Relaxed point defects in GeSi7 (P63mc)

Each is one defect in a periodic cell, named by the atoms that it adds and removes. Nearby atoms may have rearranged, and its site needn't be the most stable one. Unless it was free, the lattice is the bulk crystal's, which may come from another functional.

One interstitial Ge atom (Ge7Si42, charge +2), relaxed in r2SCAN:
49
Lattice="3.8494 -6.6674 6.3686 -7.6988 0 6.3686 -3.8494 -6.6674 -6.3686" pbc="T T T"
Si -5.769 -7.763 -3.195
Si -1.966 -7.787 -3.172
Si -5.72 -7.775 -0.826
Si -1.95 -7.758 -0.804
Si -3.785 -4.431 -0.824
Si -3.837 -8.893 0.012
Ge -0.011 -8.893 0.003
Si -1.911 -5.556 -0.007
Si -5.707 -5.525 -0.031
Ge -3.848 -2.213 0.012
Si -0.022 -2.216 0.001
Ge -7.687 -6.678 1.199
Si -1.916 -12.229 2.372
Si -3.829 -8.863 2.37
Si -0.003 -8.876 2.41
Si -1.921 -5.573 2.356
Si -9.715 -5.541 2.398
Si -5.68 -5.539 2.394
Si -3.842 -2.217 2.42
Si -0.016 -2.207 2.359
Si -7.703 -8.958 2.461
Ge -3.86 -11.107 3.184
Si -0.062 -11.076 3.196
Si -5.744 -7.788 3.198
Si -1.927 -7.765 3.187
Si 1.915 -7.771 3.19
Ge -7.702 -4.401 3.192
Si -3.776 -4.427 3.185
Ge 0.005 -4.437 3.19
Si -7.768 -11.118 5.546
Si -1.934 -7.765 5.548
Si -3.842 -4.576 5.533
Si -5.83 -1.106 5.539
Si -3.85 -11.076 5.595
Si -5.765 -7.773 5.563
Si 1.944 -7.755 5.553
Si -7.688 -4.44 5.602
Si -0.008 -4.437 5.595
Si -5.847 -12.194 6.347
Ge -3.856 -2.321 6.303
Si -3.842 -8.855 6.37
Si -5.785 -5.577 6.368
Si -1.908 -5.577 6.379
Si 1.901 -5.559 6.376
Si -3.859 -8.831 8.734
Si -5.769 -5.583 8.73
Si -1.937 -5.584 8.738
Si -1.923 -7.78 9.545
Si -3.857 -4.526 9.561

One interstitial Si atom (Ge6Si43, charge +2), relaxed in r2SCAN:
49
Lattice="3.8494 -6.6674 6.3686 -7.6988 0 6.3686 -3.8494 -6.6674 -6.3686" pbc="T T T"
Si -3.85 -4.582 -3.202
Si -5.747 -7.802 -0.845
Si -1.941 -7.841 -0.842
Si -3.908 -4.498 -0.848
Si -1.986 -5.584 -0.055
Si -3.859 -8.93 -0.028
Si -9.611 -5.611 -0.018
Si -5.789 -5.607 -0.02
Ge -3.854 -2.268 -0.026
Ge 0.014 -6.718 1.229
Si -1.914 -12.299 2.327
Si -3.864 -8.921 2.332
Si -9.629 -5.638 2.344
Si -5.765 -5.613 2.346
Si -0.004 -2.208 2.337
Si 0 -9.022 2.397
Si -7.688 -8.931 2.385
Si -2.02 -5.588 2.367
Si -3.849 -2.255 2.382
Ge -3.835 -11.152 3.163
Si -7.62 -11.131 3.172
Si -9.612 -7.832 3.158
Si -5.769 -7.813 3.152
Si -1.957 -7.839 3.162
Ge -7.707 -4.487 3.16
Si -3.916 -4.455 3.17
Ge -0.001 -4.446 3.167
Si -1.93 -1.15 3.161
Si -5.773 -1.14 3.158
Si -7.684 -11.219 5.529
Si -5.743 -7.84 5.526
Si -1.945 -7.801 5.533
Si 1.94 -7.813 5.531
Si -3.792 -4.48 5.519
Si -5.785 -1.134 5.52
Si -3.85 -11.153 5.57
Si -7.696 -4.456 5.57
Si 0.012 -4.489 5.578
Si -7.694 -8.998 6.296
Si -3.836 -8.94 6.348
Si -5.712 -5.583 6.309
Si -1.914 -5.598 6.336
Si 1.929 -5.61 6.333
Ge -3.848 -2.255 6.349
Si -7.689 -2.234 6.341
Si -3.821 -8.912 8.707
Si -5.669 -5.583 8.739
Si -1.919 -5.613 8.703
Si -5.741 -7.841 9.531

One interstitial Si atom (Ge6Si43, charge +1, atomic moments summing to 0.4 μB), loosely relaxed in r2SCAN:
49
Lattice="3.8494 -6.6674 6.3686 -7.6988 0 6.3686 -3.8494 -6.6674 -6.3686" pbc="T T T"
Si -3.853 -4.58 -3.186
Si -5.752 -7.803 -0.843
Si -1.93 -7.847 -0.826
Si -3.91 -4.521 -0.842
Si -3.861 -8.922 -0.017
Si -9.613 -5.615 -0.011
Si -5.796 -5.608 -0.009
Si -1.974 -5.568 -0.05
Ge -3.853 -2.279 -0.036
Ge 0.009 -6.743 1.204
Si -1.911 -12.295 2.326
Si -3.868 -8.909 2.342
Si -0.004 -2.192 2.342
Si 0 -9.038 2.363
Si -7.687 -8.943 2.389
Si -9.633 -5.637 2.354
Si -5.774 -5.61 2.357
Si -2 -5.572 2.36
Si -3.85 -2.265 2.377
Si -1.942 -7.841 3.147
Ge -3.836 -11.148 3.163
Si -9.605 -7.831 3.166
Si -5.78 -7.816 3.166
Ge -7.714 -4.47 3.165
Si -3.908 -4.467 3.164
Ge 0 -4.429 3.169
Si -5.767 -1.145 3.158
Si -1.939 -1.145 3.158
Si -7.677 -11.227 5.508
Si -5.762 -7.841 5.542
Si -1.941 -7.805 5.518
Si 1.937 -7.809 5.52
Si -3.786 -4.498 5.513
Si -5.777 -1.136 5.525
Si -3.854 -11.148 5.577
Si 0.021 -4.476 5.581
Si -7.692 -4.443 5.578
Si -7.7 -9.029 6.326
Si -3.838 -8.927 6.346
Si -5.72 -5.562 6.319
Si -1.901 -5.6 6.329
Si 1.936 -5.61 6.329
Ge -3.842 -2.272 6.347
Si -7.691 -2.22 6.343
Si -3.823 -8.899 8.703
Si -5.689 -5.563 8.726
Si -1.914 -5.617 8.695
Si -5.756 -7.84 9.515
Si -3.772 -4.485 9.529
